Relaxed crystal structures

TeI (P-1), relaxed in r2SCAN+rVV10:
{"group": "P-1", "cell": {"a": 8.083, "b": 8.214, "c": 9.993, "alpha": 89.74, "beta": 103.32, "gamma": 104.45}, "sites": [["Te", "2i", 0.003, 0.4851, 0.199], ["Te", "2i", 0.0053, 0.0093, 0.1955], ["Te", "2i", 0.264, 0.8127, 0.8122], ["Te", "2i", 0.2715, 0.3175, 0.2886], ["I", "2i", 0.2892, 0.8185, 0.5406], ["I", "2i", 0.2896, 0.3198, 0.5682], ["I", "2i", 0.2972, 0.3121, 0.9308], ["I", "2i", 0.3016, 0.8386, 0.1743]]}

Ag3GaTe2I2 (P-4m2), relaxed in r2SCAN+rVV10:
{"group": "P-4m2", "cell": {"a": 4.383, "c": 13.426}, "sites": [["Ga", "1a", 0, 0, 0], ["Te", "2g", 0, 0.5, 0.1132], ["Ag", "2f", 0.5, 0.5, 0.2343], ["I", "2g", 0, 0.5, 0.6313], ["Ag", "1d", 0, 0, 0.5]]}

Cu3GaTe2I2 (P-4m2), relaxed in r2SCAN+rVV10:
{"group": "P-4m2", "cell": {"a": 4.237, "c": 11.989}, "sites": [["Ga", "1a", 0, 0, 0], ["Te", "2g", 0, 0.5, 0.1322], ["Cu", "2f", 0.5, 0.5, 0.245], ["I", "2g", 0, 0.5, 0.6244], ["Cu", "1d", 0, 0, 0.5]]}

Ag3In3Te4I4 (P-4), relaxed in r2SCAN+rVV10:
{"group": "P-4", "cell": {"a": 6.388, "c": 12.463}, "sites": [["Ag", "1a", 0, 0, 0], ["In", "1c", 0.5, 0.5, 0], ["Ag", "2g", 0, 0.5, 0.2702], ["In", "2g", 0, 0.5, 0.7498], ["Te", "4h", 0.2371, 0.2568, 0.1304], ["I", "4h", 0.2589, 0.7686, 0.3925]]}
